Crystal record: NaAgZn2In2S6 (Pm)

NaAgZn2In2S6 was modelled from AgCdInS3 (Cm; itself a constructed crystal) by making a 1 + 1 superlattice of Ag and Na (010) planes (on the ordered crystal's own axes), then replacing Cd by Zn.

How was it computed?
VASP relaxed the cell in PBEsol, with PBE PAW potentials (Na_pv, S, Zn, Ag, In_d), a 450 eV cutoff, Gaussian smearing of 0.02 eV. That geometry also served for the hybrid HSE06 (VASP).

Computing times, on virtual CPUs of a shared Intel Xeon server
Method | k-points | One run
PBEsol (VASP) | 6×4×2 | 3.7 min on 1 CPU
r2SCAN (VASP) | 6×4×2 | 2.5 min on 6 CPUs
MVS (VASP) | 6×4×2 | 14 min on 2 CPUs
r2SCAN0 (VASP) | 3×2×1 | 2.2 min on 4 CPUs
HSE06 (VASP) | 3×2×1 | 1.8 min on 4 CPUs
One run is the wall time to compute the 12-atom cell from scratch, at fixed geometry with those k-points, plus any analysis of its bands, orbitals and charges, which differs between methods.

The formation energy's elemental references include the S8 molecule.

Where are the atoms?
data_NaAgZn2In2S6
_symmetry_space_group_name_H-M 'Pm'
_symmetry_Int_Tables_number 6
_cell_length_a 5.777
_cell_length_b 3.942
_cell_length_c 12.092
_cell_angle_alpha 90
_cell_angle_beta 90.16
_cell_angle_gamma 90
loop_
_atom_site_label
_atom_site_fract_x
_atom_site_fract_y
_atom_site_fract_z
S1 0.2532 0 0.1873
S2 0.7512 0.5 0.6741
S3 0.243 0 0.4919
S4 0.7076 0.5 0.9949
S5 0.2899 0 0.8176
S6 0.7819 0.5 0.3338
Na1 0.0131 0 0.9947
Ag1 0.5128 0.5 0.4974
Zn1 0.0047 0 0.3413
Zn2 0.5047 0.5 0.8323
In1 0.0179 0 0.6605
In2 0.5159 0.5 0.1724

What does the calculation predict?
Property | PBEsol | HSE06
Band gap (eV) | 0.54 | 1.73
Formation energy (eV/atom) | −0.669 | n/a
Volume per atom (Å³) | 22.95 | n/a
Bulk modulus (GPa) | 57 | n/a

In PBEsol the gap is direct in this ordered cell; the valence edge is mainly S p and Ag d; the conduction edge is mainly S s and In s. r2SCAN0 typically makes a semiconductor's gap 0.7 eV too wide. The hybrid r2SCAN0 in the program VASP disagrees on the band gap, giving 2.67 eV. The machine-learned potential PET-MAD-S 1.6 disagrees on the formation energy, giving −0.872 eV/atom.

What is known of its stability?
At 0 K, PBEsol finds no imaginary vibration at the zone centre.